Relaxed structures from a DFT study of interstitial W inside the layer in free-standing monolayer 2H-WTe2

They can include metastable forms and reference structures, such as a clean host or a free molecule. Learned potentials proposed many of the starting structures, and made any amorphous part.

A slab (Te72W37, charge +2, net moment 2 μB), relaxed in r2SCAN+rVV10:
109
Lattice="21.2283 0 0 -10.6142 18.3843 0 0 0 20" pbc="T T F"
Te 1.769 5.273 8.074
Te -6.912 14.203 8.089
Te 6.934 14.217 8.074
Te -8.666 17.261 8.122
Te -5.14 17.27 8.09
Te 7.06 2.035 8.196
Te 14.136 2.048 8.207
Te 17.684 2.048 8.216
Te 10.606 2.061 8.187
Te -0.05 2.174 8.202
Te 5.283 5.111 8.202
Te 8.83 5.108 8.212
Te 12.371 5.115 8.192
Te 15.909 5.12 8.208
Te -1.777 5.196 8.157
Te -3.55 8.179 8.187
Te -0.016 8.214 8.215
Te 3.544 8.2 8.204
Te 7.078 8.171 8.182
Te 10.606 8.185 8.213
Te 14.133 8.17 8.186
Te -5.289 11.195 8.214
Te -1.755 11.235 8.182
Te 1.759 11.242 8.18
Te 5.285 11.216 8.205
Te 8.83 11.255 8.202
Te 12.383 11.254 8.195
Te -3.47 14.261 8.198
Te 0.008 14.288 8.183
Te 3.494 14.293 8.214
Te 5.227 17.327 8.157
Te 8.708 17.341 8.202
Te -1.725 17.369 8.213
Te 1.757 17.371 8.187
Te 3.46 2.004 8.3
Te 10.609 14.388 8.3
W 10.642 0.032 10
W 1.454 0.84 10
W 8.829 3.045 10
W 5.312 3.071 10
W 12.36 3.077 10
W 15.91 3.071 10
W -1.827 3.228 10
W 1.669 3.458 10
W 0.016 6.144 10
W 3.499 6.146 10
W 7.05 6.146 10
W 10.612 6.13 10
W 14.129 6.144 10
W -3.529 6.152 10
W -1.803 9.221 10
W 1.771 9.227 10
W 5.327 9.181 10
W 8.817 9.208 10
W 12.393 9.217 10
W 15.908 9.153 10
W -3.504 12.231 10
W 3.509 12.239 10
W 10.611 12.249 10
W -7.058 12.266 10
W 0.005 12.254 10
W 7.043 12.282 10
W -8.461 15.197 10
W 8.456 15.212 10
W -5.249 15.288 10
W -1.73 15.306 10
W 1.73 15.336 10
W 5.301 15.299 10
W 10.615 16.708 10
W -6.776 18.116 10
W -3.536 18.365 10
W 3.523 18.367 10
W 6.906 18.354 10
Te 3.46 2.004 11.7
Te 10.609 14.388 11.699
Te 7.06 2.035 11.804
Te 14.136 2.048 11.792
Te 17.683 2.048 11.784
Te 10.606 2.061 11.813
Te -0.05 2.174 11.798
Te 5.283 5.111 11.798
Te 8.83 5.108 11.788
Te 12.371 5.115 11.808
Te 15.909 5.12 11.792
Te -1.777 5.196 11.843
Te -3.55 8.179 11.813
Te -0.016 8.214 11.785
Te 3.544 8.2 11.796
Te 7.078 8.171 11.818
Te 10.606 8.185 11.787
Te 14.133 8.17 11.814
Te -5.289 11.195 11.786
Te -1.755 11.235 11.817
Te 1.759 11.242 11.819
Te 5.285 11.216 11.795
Te 8.83 11.255 11.798
Te 12.383 11.254 11.804
Te -3.47 14.261 11.802
Te 0.008 14.288 11.817
Te 3.494 14.293 11.786
Te 5.227 17.327 11.843
Te 8.708 17.341 11.798
Te -1.725 17.369 11.787
Te 1.757 17.371 11.813
Te 1.769 5.273 11.926
Te -6.912 14.203 11.911
Te 6.933 14.217 11.925
Te -8.666 17.261 11.878
Te -5.14 17.27 11.91

A slab (Te72W37, charge +2), relaxed in r2SCAN+rVV10:
109
Lattice="21.2283 0 0 -10.6142 18.3843 0 0 0 20" pbc="T T F"
Te -1.79 5.205 8.111
Te 1.747 5.259 8.081
Te -6.897 14.195 8.087
Te 6.935 14.244 8.081
Te -8.642 17.246 8.116
Te -5.127 17.262 8.087
Te 5.213 17.334 8.111
Te 7.058 2.032 8.2
Te -0.073 2.135 8.226
Te 10.594 2.066 8.179
Te 14.113 2.054 8.19
Te 5.276 5.105 8.2
Te 8.82 5.112 8.209
Te 12.363 5.12 8.208
Te 15.894 5.138 8.189
Te -3.558 8.174 8.206
Te -0.013 8.203 8.218
Te 3.545 8.191 8.205
Te 7.076 8.173 8.184
Te 10.598 8.192 8.209
Te 14.124 8.179 8.179
Te -5.283 11.194 8.206
Te -1.748 11.23 8.178
Te 1.763 11.24 8.184
Te 5.294 11.221 8.205
Te 8.832 11.265 8.2
Te 12.384 11.258 8.2
Te -3.456 14.253 8.2
Te 0.016 14.285 8.178
Te 3.505 14.297 8.218
Te -1.721 17.364 8.207
Te 1.758 17.381 8.206
Te 8.73 17.383 8.226
Te 3.453 1.997 8.299
Te 17.663 2.06 8.291
Te 10.613 14.397 8.299
W 10.623 0.046 10
W 14.169 0.001 10
W 1.469 0.804 9.999
W 5.307 3.07 10
W 8.829 3.052 10
W 12.349 3.06 10
W 15.827 3.12 10
W -1.772 3.314 10
W 1.654 3.443 10
W -3.529 6.115 10
W -0.024 6.12 10
W 3.491 6.133 10
W 7.04 6.144 10
W 10.591 6.143 10
W 14.14 6.162 10
W -1.792 9.223 10
W 1.776 9.221 10
W 5.325 9.183 10
W 8.815 9.217 10
W 12.387 9.214 10
W 15.887 9.163 10
W -3.496 12.218 10
W 3.518 12.238 10
W -7.043 12.261 10
W 0.005 12.254 10
W 7.05 12.296 10
W 10.611 12.255 10
W -8.443 15.187 9.999
W 8.46 15.233 10
W -5.233 15.279 9.999
W -1.714 15.305 10
W 1.732 15.328 10
W 5.304 15.347 10
W 10.654 16.712 10
W -6.759 18.104 9.999
W 6.86 18.265 10
W -3.526 18.355 9.999
Te 3.453 1.996 11.7
Te 17.663 2.061 11.709
Te 10.614 14.397 11.7
Te 7.058 2.032 11.8
Te -0.073 2.134 11.773
Te 10.594 2.065 11.821
Te 14.113 2.054 11.81
Te 5.276 5.105 11.8
Te 8.82 5.112 11.791
Te 12.363 5.12 11.792
Te 15.894 5.138 11.811
Te -3.558 8.174 11.793
Te -0.014 8.203 11.783
Te 3.545 8.191 11.795
Te 7.076 8.173 11.816
Te 10.598 8.192 11.791
Te 14.124 8.179 11.821
Te -5.283 11.194 11.793
Te -1.748 11.23 11.822
Te 1.763 11.24 11.816
Te 5.294 11.222 11.795
Te 8.833 11.265 11.8
Te 12.385 11.258 11.8
Te -3.456 14.253 11.799
Te 0.016 14.285 11.822
Te 3.504 14.297 11.782
Te -1.721 17.364 11.793
Te 1.758 17.381 11.794
Te 8.73 17.383 11.773
Te -1.79 5.205 11.889
Te 1.747 5.258 11.919
Te -6.897 14.196 11.912
Te 6.935 14.245 11.919
Te -8.642 17.247 11.883
Te -5.127 17.261 11.912
Te 5.213 17.334 11.889

A slab (Te72W37, net moment 2 μB), relaxed in r2SCAN+rVV10:
109
Lattice="21.2283 0 0 -10.6142 18.3843 0 0 0 20" pbc="T T F"
Te -1.77 5.221 8.137
Te 1.764 5.281 8.088
Te -6.906 14.195 8.095
Te 6.924 14.218 8.088
Te -8.641 17.247 8.128
Te -5.13 17.269 8.095
Te 5.209 17.309 8.137
Te 7.053 2.03 8.208
Te 14.135 2.041 8.203
Te 10.603 2.058 8.189
Te -0.061 2.17 8.221
Te 5.276 5.107 8.206
Te 8.827 5.108 8.212
Te 12.375 5.113 8.205
Te 15.916 5.125 8.204
Te -3.549 8.184 8.199
Te -0.012 8.225 8.209
Te 3.539 8.204 8.203
Te 7.075 8.173 8.191
Te 10.606 8.188 8.213
Te 14.135 8.175 8.189
Te -5.279 11.196 8.205
Te -1.751 11.236 8.181
Te 1.755 11.244 8.182
Te 5.28 11.219 8.204
Te 8.831 11.264 8.206
Te 12.384 11.263 8.207
Te -3.465 14.258 8.207
Te 0.009 14.285 8.181
Te 3.486 14.284 8.208
Te -1.721 17.36 8.204
Te 1.754 17.368 8.198
Te 8.706 17.354 8.22
Te 3.441 2.005 8.298
Te 17.693 2.043 8.269
Te 10.599 14.404 8.297
W 10.626 0.027 10
W 1.452 0.804 10
W 8.831 3.05 10
W 5.292 3.066 10
W 12.362 3.063 10
W 15.877 3.091 10
W -1.799 3.294 10
W 1.665 3.446 10
W 7.049 6.141 10
W 10.605 6.135 10
W -3.524 6.152 10
W 0.016 6.179 10
W 3.501 6.161 10
W 14.143 6.15 10
W -1.79 9.229 10
W 1.767 9.234 10
W 5.317 9.188 10
W 8.822 9.212 10
W 12.39 9.214 10
W 15.905 9.17 10
W -3.5 12.219 10
W 3.501 12.24 10
W -7.03 12.257 10
W 0.001 12.257 10
W 7.03 12.274 10
W 10.606 12.27 10
W -8.473 15.182 10
W 8.464 15.221 10
W -5.24 15.283 10
W -1.717 15.308 10
W 1.729 15.322 10
W 5.271 15.282 10
W 10.645 16.727 10
W -6.768 18.133 10
W -3.514 18.345 10
W 6.863 18.298 10
W 3.525 18.363 10
Te 3.441 2.005 11.703
Te 17.693 2.042 11.731
Te 10.598 14.404 11.702
Te 7.053 2.031 11.793
Te 14.135 2.041 11.797
Te 10.603 2.058 11.811
Te -0.061 2.169 11.779
Te 5.276 5.107 11.794
Te 8.827 5.108 11.788
Te 12.375 5.113 11.795
Te 15.916 5.124 11.797
Te -3.549 8.184 11.802
Te -0.012 8.225 11.791
Te 3.539 8.205 11.796
Te 7.075 8.173 11.809
Te 10.605 8.188 11.787
Te 14.134 8.175 11.811
Te -5.279 11.196 11.796
Te -1.751 11.236 11.82
Te 1.756 11.244 11.818
Te 5.28 11.219 11.796
Te 8.831 11.264 11.794
Te 12.383 11.263 11.793
Te -3.465 14.258 11.793
Te 0.01 14.285 11.819
Te 3.487 14.284 11.791
Te -1.72 17.36 11.796
Te 1.754 17.368 11.801
Te 8.706 17.354 11.779
Te -1.77 5.221 11.864
Te 1.764 5.281 11.912
Te -6.906 14.195 11.905
Te 6.924 14.218 11.911
Te -8.641 17.247 11.872
Te -5.13 17.269 11.905
Te 5.209 17.309 11.862

A slab (Te72W37), relaxed in r2SCAN+rVV10:
109
Lattice="21.2283 0 0 -10.6142 18.3843 0 0 0 20" pbc="T T F"
Te 17.611 2.086 8.142
Te 1.754 5.249 8.08
Te -6.891 14.184 8.094
Te 6.942 14.237 8.08
Te -8.617 17.228 8.124
Te -5.118 17.256 8.095
Te 7.048 2.029 8.196
Te -0.089 2.106 8.24
Te 10.597 2.055 8.198
Te 14.114 2.052 8.219
Te 5.271 5.101 8.208
Te 8.819 5.108 8.219
Te 12.356 5.12 8.182
Te 15.892 5.131 8.217
Te -1.78 5.15 8.223
Te -3.546 8.174 8.17
Te -0.024 8.212 8.2
Te 3.528 8.192 8.217
Te 7.066 8.174 8.182
Te 10.597 8.189 8.217
Te 14.131 8.176 8.2
Te -5.28 11.185 8.213
Te -1.752 11.225 8.195
Te 1.761 11.237 8.176
Te 5.281 11.229 8.215
Te 8.829 11.265 8.21
Te 12.379 11.261 8.195
Te -3.457 14.25 8.189
Te 0.015 14.285 8.194
Te 3.489 14.296 8.202
Te 5.262 17.348 8.222
Te -1.714 17.361 8.213
Te 1.76 17.365 8.169
Te 8.743 17.403 8.241
Te 3.44 1.992 8.297
Te 10.607 14.404 8.296
W 10.654 0.01 10
W 17.577 0.129 10
W 1.471 0.781 10
W 8.81 3.041 10
W 5.297 3.056 10
W 12.341 3.1 10
W 15.904 3.073 10
W 19.289 3.093 10
W 1.641 3.421 10
W 3.487 6.129 10
W 10.608 6.13 10
W 14.099 6.14 10
W -3.558 6.188 10
W 0.052 6.183 10
W 7.038 6.15 10
W 15.931 9.15 10
W -1.807 9.198 10
W 1.744 9.231 10
W 5.319 9.184 10
W 8.806 9.207 10
W 12.382 9.229 10
W -7.047 12.245 10
W -3.505 12.233 10
W 0.017 12.245 10
W 3.491 12.253 10
W 7.044 12.296 10
W 10.615 12.265 10
W -8.448 15.167 10
W 5.284 15.247 10
W 8.47 15.245 10
W -5.216 15.265 10
W -1.734 15.298 10
W 1.74 15.347 10
W 10.671 16.712 10
W -6.748 18.114 10
W -3.516 18.36 10
W 3.475 18.366 10
Te 3.441 1.992 11.702
Te 10.608 14.404 11.703
Te 7.048 2.029 11.804
Te -0.089 2.105 11.76
Te 10.596 2.055 11.801
Te 14.114 2.052 11.781
Te 5.271 5.101 11.792
Te 8.819 5.108 11.781
Te 12.356 5.12 11.818
Te 15.892 5.132 11.783
Te -1.78 5.15 11.777
Te -3.546 8.174 11.83
Te -0.024 8.212 11.8
Te 3.528 8.192 11.783
Te 7.066 8.174 11.818
Te 10.597 8.189 11.782
Te 14.131 8.176 11.8
Te -5.28 11.185 11.787
Te -1.752 11.225 11.805
Te 1.761 11.237 11.823
Te 5.281 11.229 11.785
Te 8.829 11.264 11.79
Te 12.379 11.261 11.804
Te -3.457 14.25 11.811
Te 0.015 14.285 11.806
Te 3.489 14.296 11.798
Te 5.262 17.348 11.778
Te -1.714 17.361 11.786
Te 1.76 17.365 11.83
Te 8.744 17.403 11.759
Te 17.611 2.086 11.858
Te 1.754 5.249 11.92
Te -6.891 14.184 11.905
Te 6.942 14.237 11.92
Te -8.617 17.228 11.875
Te -5.118 17.256 11.905

A slab (Te72W37, charge +1, net moment 1 μB), relaxed in r2SCAN+rVV10:
109
Lattice="21.2283 0 0 -10.6142 18.3843 0 0 0 20" pbc="T T F"
Te 1.766 5.271 8.081
Te -6.901 14.196 8.092
Te 6.933 14.22 8.081
Te -8.651 17.251 8.116
Te -5.13 17.263 8.093
Te 7.054 2.035 8.198
Te 14.13 2.049 8.208
Te 10.603 2.059 8.192
Te 17.662 2.059 8.193
Te -0.057 2.159 8.218
Te 5.278 5.109 8.205
Te 8.826 5.109 8.214
Te 12.367 5.116 8.192
Te 15.905 5.123 8.209
Te -1.769 5.185 8.189
Te -3.547 8.176 8.184
Te -0.016 8.222 8.201
Te 3.537 8.2 8.209
Te 7.073 8.173 8.183
Te 10.603 8.187 8.214
Te 14.133 8.173 8.192
Te -5.285 11.191 8.213
Te -1.754 11.232 8.189
Te 1.759 11.241 8.18
Te 5.282 11.221 8.209
Te 8.829 11.259 8.205
Te 12.38 11.259 8.198
Te -3.462 14.256 8.193
Te 0.011 14.289 8.189
Te 3.486 14.288 8.201
Te 5.239 17.325 8.189
Te -1.72 17.366 8.213
Te 1.76 17.369 8.184
Te 8.716 17.354 8.218
Te 3.449 1.996 8.3
Te 10.611 14.399 8.3
W 10.645 0.024 10
W 17.547 0.029 10
W 1.467 0.802 10
W 8.823 3.046 10
W 5.303 3.067 10
W 12.357 3.082 10
W 15.908 3.072 10
W 19.363 3.175 10
W 1.66 3.442 10
W 3.499 6.146 10
W 7.047 6.147 10
W 10.609 6.131 10
W 14.124 6.142 10
W -3.544 6.162 10
W 0.04 6.186 10
W -1.798 9.211 10
W 1.757 9.23 10
W 5.321 9.184 10
W 8.814 9.208 10
W 12.389 9.22 10
W 15.916 9.153 10
W -3.505 12.233 10
W 3.5 12.249 10
W -7.051 12.258 10
W 0.008 12.252 10
W 7.041 12.282 10
W 10.61 12.258 10
W -8.449 15.192 10
W 8.464 15.224 10
W -5.229 15.276 10
W -1.732 15.304 10
W 1.739 15.336 10
W 5.278 15.258 10
W 10.653 16.712 10
W -6.767 18.106 10
W -3.527 18.363 10
W 3.506 18.374 10
Te 3.449 1.996 11.7
Te 10.61 14.399 11.7
Te 7.054 2.035 11.802
Te 14.13 2.049 11.792
Te 10.603 2.059 11.809
Te 17.663 2.059 11.808
Te -0.057 2.159 11.782
Te 5.278 5.109 11.796
Te 8.826 5.109 11.786
Te 12.367 5.116 11.808
Te 15.905 5.123 11.792
Te -1.769 5.185 11.811
Te -3.547 8.176 11.817
Te -0.016 8.222 11.799
Te 3.537 8.2 11.792
Te 7.073 8.173 11.817
Te 10.603 8.187 11.786
Te 14.133 8.173 11.809
Te -5.285 11.191 11.787
Te -1.754 11.232 11.812
Te 1.759 11.241 11.82
Te 5.282 11.221 11.791
Te 8.829 11.259 11.795
Te 12.379 11.259 11.802
Te -3.462 14.256 11.808
Te 0.011 14.289 11.812
Te 3.486 14.288 11.799
Te 5.239 17.325 11.811
Te -1.72 17.366 11.788
Te 1.76 17.369 11.817
Te 8.716 17.354 11.782
Te 1.766 5.271 11.919
Te -6.901 14.196 11.908
Te 6.933 14.22 11.919
Te -8.652 17.251 11.884
Te -5.13 17.263 11.908

A slab (Te72W37, charge +1, net moment 3 μB), relaxed in r2SCAN+rVV10:
109
Lattice="21.2283 0 0 -10.6142 18.3843 0 0 0 20" pbc="T T F"
Te -1.77 5.229 8.12
Te 1.771 5.29 8.081
Te -6.922 14.205 8.095
Te 6.92 14.209 8.08
Te -8.667 17.262 8.133
Te -5.147 17.279 8.096
Te 5.203 17.306 8.121
Te 7.059 2.035 8.203
Te 14.151 2.038 8.208
Te 10.61 2.06 8.188
Te -0.048 2.192 8.199
Te 5.281 5.112 8.205
Te 8.833 5.108 8.213
Te 12.382 5.109 8.202
Te 15.927 5.113 8.209
Te -3.551 8.186 8.197
Te -0.014 8.225 8.217
Te 3.543 8.208 8.202
Te 7.079 8.171 8.187
Te 10.609 8.184 8.213
Te 14.137 8.169 8.187
Te -5.287 11.201 8.208
Te -1.757 11.241 8.179
Te 1.752 11.247 8.181
Te 5.279 11.215 8.203
Te 8.829 11.257 8.204
Te 12.384 11.257 8.203
Te -3.477 14.266 8.207
Te 0.002 14.288 8.179
Te 3.486 14.287 8.215
Te 8.694 17.333 8.198
Te -1.728 17.365 8.207
Te 1.751 17.37 8.197
Te 3.45 2.017 8.3
Te 17.728 2.023 8.266
Te 10.593 14.39 8.299
W 10.627 0.032 10
W 1.432 0.848 10
W 8.835 3.049 10
W 5.303 3.072 10
W 12.37 3.063 10
W 15.911 3.071 10
W -1.775 3.321 10
W 1.666 3.464 10
W 7.053 6.143 10
W 10.613 6.131 10
W 14.148 6.144 10
W -3.509 6.15 10
W 0.006 6.159 10
W 3.502 6.163 10
W -1.798 9.235 10
W 1.772 9.237 10
W 5.322 9.184 10
W 8.822 9.208 10
W 12.394 9.211 10
W 15.902 9.167 10
W -3.506 12.226 10
W 3.502 12.235 10
W -7.045 12.265 10
W -0.004 12.26 10
W 7.031 12.274 10
W 10.607 12.258 10
W -8.491 15.194 10
W 8.448 15.213 10
W -5.259 15.294 10
W -1.726 15.311 10
W 1.721 15.327 10
W 5.284 15.302 10
W 10.598 16.722 10
W -6.788 18.143 10
W 6.853 18.264 9.999
W -3.528 18.356 10
W 3.535 18.352 10
Te 3.45 2.017 11.701
Te 17.728 2.023 11.733
Te 10.593 14.39 11.7
Te 7.059 2.034 11.798
Te 14.151 2.038 11.792
Te 10.61 2.06 11.813
Te -0.049 2.192 11.801
Te 5.281 5.112 11.796
Te 8.833 5.108 11.788
Te 12.382 5.109 11.799
Te 15.927 5.113 11.791
Te -3.551 8.186 11.803
Te -0.014 8.225 11.784
Te 3.543 8.208 11.799
Te 7.079 8.171 11.813
Te 10.609 8.184 11.787
Te 14.137 8.169 11.813
Te -5.287 11.201 11.793
Te -1.757 11.241 11.822
Te 1.752 11.247 11.819
Te 5.279 11.215 11.797
Te 8.829 11.257 11.796
Te 12.384 11.257 11.798
Te -3.477 14.266 11.793
Te 0.002 14.288 11.821
Te 3.486 14.287 11.784
Te 8.694 17.334 11.801
Te -1.728 17.365 11.793
Te 1.751 17.37 11.803
Te -1.77 5.228 11.879
Te 1.77 5.289 11.92
Te -6.922 14.205 11.905
Te 6.92 14.21 11.919
Te -8.667 17.262 11.867
Te -5.147 17.279 11.905
Te 5.203 17.306 11.878

A slab (Te72W37, charge +2, net moment 2 μB), relaxed in HSE06:
109
Lattice="21.1208 0 0 -10.5604 18.2912 0 0 0 20" pbc="T T F"
Te 1.766 5.251 8.079
Te -6.862 14.121 8.093
Te 6.896 14.137 8.079
Te -8.607 17.164 8.133
Te -5.1 17.173 8.094
Te 7.031 2.02 8.198
Te 10.558 2.046 8.19
Te 14.067 2.032 8.211
Te 17.593 2.037 8.218
Te -0.042 2.169 8.213
Te 5.263 5.085 8.205
Te 8.792 5.079 8.215
Te 12.314 5.085 8.193
Te 15.834 5.093 8.211
Te -1.762 5.169 8.158
Te -3.526 8.134 8.187
Te 7.048 8.126 8.184
Te 10.558 8.139 8.215
Te 14.067 8.125 8.19
Te -0.011 8.172 8.215
Te 3.532 8.158 8.206
Te -5.253 11.131 8.215
Te -1.739 11.173 8.186
Te 1.756 11.181 8.182
Te 5.261 11.154 8.207
Te 8.788 11.192 8.205
Te 12.327 11.192 8.198
Te -3.44 14.181 8.196
Te 0.015 14.211 8.186
Te 3.478 14.214 8.215
Te 5.203 17.232 8.159
Te 8.662 17.243 8.213
Te -1.706 17.275 8.215
Te 1.753 17.278 8.188
Te 3.449 1.989 8.304
Te 10.562 14.31 8.304
W 10.597 0.027 10
W 1.459 0.835 10
W 8.789 3.025 10
W 5.294 3.055 10
W 12.302 3.06 10
W 15.831 3.054 10
W -1.821 3.214 10
W 1.673 3.443 10
W -3.504 6.121 10
W 0.019 6.119 10
W 3.49 6.117 10
W 7.02 6.112 10
W 10.565 6.095 10
W 14.062 6.108 10
W 5.305 9.131 10
W 15.836 9.101 10
W -1.788 9.169 10
W 1.767 9.179 10
W 8.777 9.156 10
W 12.336 9.167 10
W -7.012 12.195 10
W -3.48 12.166 10
W 0.013 12.187 10
W 3.495 12.172 10
W 7.008 12.211 10
W 10.562 12.179 10
W -8.408 15.105 10
W 8.416 15.121 10
W -5.204 15.199 10
W -1.715 15.222 10
W 5.271 15.215 10
W 1.727 15.255 10
W 10.568 16.61 10
W -6.725 18.02 10
W -3.506 18.267 10
W 3.507 18.266 10
W 6.867 18.262 10
Te 3.449 1.989 11.696
Te 10.562 14.31 11.696
Te 7.031 2.02 11.802
Te 10.558 2.046 11.81
Te 14.067 2.032 11.789
Te 17.593 2.037 11.782
Te -0.042 2.169 11.787
Te 5.263 5.085 11.795
Te 8.792 5.078 11.785
Te 12.314 5.085 11.807
Te 15.834 5.093 11.788
Te -1.762 5.169 11.841
Te -3.526 8.134 11.812
Te 7.048 8.125 11.816
Te 10.558 8.139 11.785
Te 14.068 8.125 11.81
Te -0.011 8.172 11.785
Te 3.531 8.158 11.794
Te -5.253 11.131 11.784
Te -1.739 11.173 11.814
Te 1.755 11.181 11.818
Te 5.261 11.154 11.794
Te 8.788 11.192 11.796
Te 12.327 11.192 11.802
Te -3.441 14.181 11.804
Te 0.015 14.211 11.814
Te 3.478 14.215 11.785
Te 5.203 17.233 11.841
Te 8.662 17.243 11.787
Te -1.706 17.275 11.784
Te 1.753 17.278 11.812
Te 1.766 5.251 11.921
Te -6.862 14.122 11.906
Te 6.896 14.137 11.921
Te -8.607 17.164 11.866
Te -5.1 17.173 11.906

A slab (Te72W37, charge +2), relaxed in HSE06:
109
Lattice="21.1208 0 0 -10.5604 18.2912 0 0 0 20" pbc="T T F"
Te -1.77 5.181 8.109
Te 1.745 5.239 8.088
Te -6.846 14.114 8.092
Te 6.896 14.161 8.088
Te -8.584 17.151 8.125
Te -5.086 17.163 8.092
Te 5.189 17.234 8.109
Te 7.031 2.017 8.205
Te 10.547 2.049 8.18
Te 14.048 2.035 8.191
Te -0.064 2.134 8.238
Te 5.257 5.077 8.201
Te 8.783 5.081 8.21
Te 12.308 5.088 8.214
Te 15.822 5.107 8.191
Te -3.532 8.128 8.213
Te 3.534 8.148 8.205
Te 7.046 8.126 8.19
Te 10.552 8.145 8.21
Te 14.06 8.133 8.18
Te -0.006 8.165 8.213
Te -5.246 11.13 8.207
Te -1.732 11.167 8.18
Te 1.761 11.178 8.19
Te 5.271 11.157 8.205
Te 8.792 11.2 8.201
Te 12.329 11.194 8.205
Te -3.425 14.172 8.201
Te 0.024 14.208 8.181
Te 3.487 14.214 8.213
Te -1.702 17.269 8.207
Te 1.756 17.287 8.213
Te 8.681 17.28 8.238
Te 3.442 1.982 8.305
Te 17.581 2.044 8.298
Te 10.566 14.32 8.305
W 10.574 0.041 10
W 1.477 0.794 10
W 8.794 3.033 10
W 12.294 3.034 10
W 5.288 3.055 10
W 15.748 3.102 10
W -1.762 3.309 10
W 1.657 3.429 10
W -3.501 6.075 10
W -0.019 6.104 10
W 3.486 6.106 10
W 7.012 6.105 10
W 10.542 6.108 10
W 14.08 6.127 10
W 5.301 9.134 10
W 15.812 9.113 10
W -1.77 9.171 10
W 1.772 9.166 10
W 8.78 9.166 10
W 12.331 9.159 10
W -3.471 12.149 10
W -6.994 12.189 10
W 0.009 12.189 10
W 3.509 12.174 10
W 7.016 12.219 10
W 10.559 12.184 10
W -8.388 15.098 10
W 8.42 15.142 10
W -5.187 15.189 10
W -1.695 15.223 10
W 1.734 15.239 10
W 5.265 15.256 10
W 10.611 16.615 10
W -6.709 18.007 10
W 6.813 18.163 10
W -3.493 18.254 10
W 3.549 18.286 10
Te 3.442 1.982 11.695
Te 17.581 2.043 11.702
Te 10.566 14.32 11.696
Te 7.031 2.017 11.795
Te 10.547 2.049 11.82
Te 14.048 2.035 11.809
Te -0.063 2.134 11.762
Te 5.257 5.077 11.799
Te 8.783 5.081 11.79
Te 12.308 5.088 11.786
Te 15.822 5.108 11.809
Te -3.532 8.128 11.788
Te 3.534 8.148 11.795
Te 7.046 8.126 11.811
Te 10.551 8.145 11.79
Te 14.06 8.133 11.82
Te -0.006 8.165 11.787
Te -5.246 11.13 11.794
Te -1.732 11.167 11.82
Te 1.761 11.178 11.811
Te 5.271 11.157 11.795
Te 8.792 11.2 11.8
Te 12.329 11.194 11.795
Te -3.425 14.172 11.799
Te 0.024 14.208 11.82
Te 3.487 14.214 11.787
Te -1.701 17.269 11.794
Te 1.756 17.287 11.788
Te 8.681 17.28 11.762
Te -1.77 5.181 11.891
Te 1.744 5.239 11.912
Te -6.846 14.115 11.908
Te 6.896 14.161 11.912
Te -8.585 17.151 11.875
Te -5.086 17.163 11.909
Te 5.189 17.234 11.892

A slab (Te72W37, charge +1, net moment 3 μB), relaxed in HSE06:
109
Lattice="21.1208 0 0 -10.5604 18.2912 0 0 0 20" pbc="T T F"
Te -1.752 5.21 8.119
Te 1.767 5.269 8.084
Te -6.875 14.126 8.1
Te 6.881 14.126 8.085
Te -8.611 17.166 8.143
Te -5.11 17.182 8.1
Te 5.173 17.204 8.12
Te 7.031 2.021 8.204
Te 10.563 2.044 8.19
Te 14.087 2.019 8.21
Te -0.04 2.187 8.208
Te 5.263 5.086 8.207
Te 8.797 5.077 8.214
Te 12.328 5.077 8.206
Te 15.856 5.082 8.211
Te -3.528 8.143 8.197
Te 7.049 8.125 8.189
Te 10.562 8.135 8.214
Te 14.072 8.121 8.19
Te -0.009 8.188 8.215
Te 3.53 8.166 8.204
Te -5.255 11.138 8.211
Te -1.745 11.181 8.183
Te 1.746 11.186 8.182
Te 5.254 11.152 8.205
Te 8.787 11.191 8.208
Te 12.326 11.191 8.204
Te -3.451 14.187 8.202
Te 0.005 14.212 8.183
Te 3.465 14.205 8.214
Te 8.647 17.232 8.208
Te -1.713 17.273 8.21
Te 1.745 17.276 8.198
Te 3.438 2.005 8.304
Te 17.648 2.005 8.276
Te 10.542 14.311 8.305
W 10.58 0.026 10
W 1.436 0.846 10
W 8.796 3.028 10
W 12.315 3.039 10
W 5.287 3.056 10
W 15.834 3.052 10
W -1.763 3.322 10
W 1.666 3.453 10
W -3.485 6.121 10
W 0.015 6.142 10
W 3.494 6.132 10
W 7.026 6.108 10
W 10.566 6.094 10
W 14.086 6.107 10
W 5.3 9.134 10
W 15.828 9.116 10
W -1.784 9.183 10
W 1.766 9.188 10
W 8.784 9.154 10
W 12.336 9.16 10
W -7.006 12.194 10
W -3.485 12.166 10
W 0.001 12.194 10
W 3.486 12.168 10
W 6.997 12.199 10.001
W 10.557 12.184 10
W -8.44 15.106 10
W 8.404 15.123 10
W -5.214 15.205 10
W -1.718 15.226 10
W 1.716 15.245 10
W 5.248 15.207 10
W 10.546 16.626 10
W -6.741 18.047 10
W 3.517 18.25 10
W 6.803 18.157 10
W -3.503 18.262 10
Te 3.438 2.004 11.696
Te 17.648 2.006 11.724
Te 10.542 14.311 11.696
Te 7.031 2.021 11.796
Te 10.563 2.044 11.81
Te 14.087 2.019 11.789
Te -0.04 2.187 11.791
Te 5.263 5.086 11.792
Te 8.797 5.077 11.786
Te 12.328 5.077 11.794
Te 15.856 5.082 11.789
Te -3.528 8.142 11.802
Te 7.049 8.125 11.811
Te 10.562 8.135 11.786
Te 14.072 8.121 11.81
Te -0.009 8.188 11.785
Te 3.53 8.166 11.796
Te -5.255 11.138 11.789
Te -1.745 11.181 11.817
Te 1.746 11.186 11.818
Te 5.253 11.152 11.796
Te 8.787 11.191 11.793
Te 12.326 11.191 11.796
Te -3.451 14.187 11.797
Te 0.005 14.212 11.817
Te 3.465 14.205 11.786
Te 8.647 17.232 11.793
Te -1.713 17.273 11.789
Te 1.745 17.276 11.802
Te -1.752 5.21 11.881
Te 1.767 5.269 11.916
Te -6.875 14.126 11.9
Te 6.881 14.126 11.916
Te -8.611 17.166 11.856
Te -5.11 17.182 11.899
Te 5.173 17.204 11.881
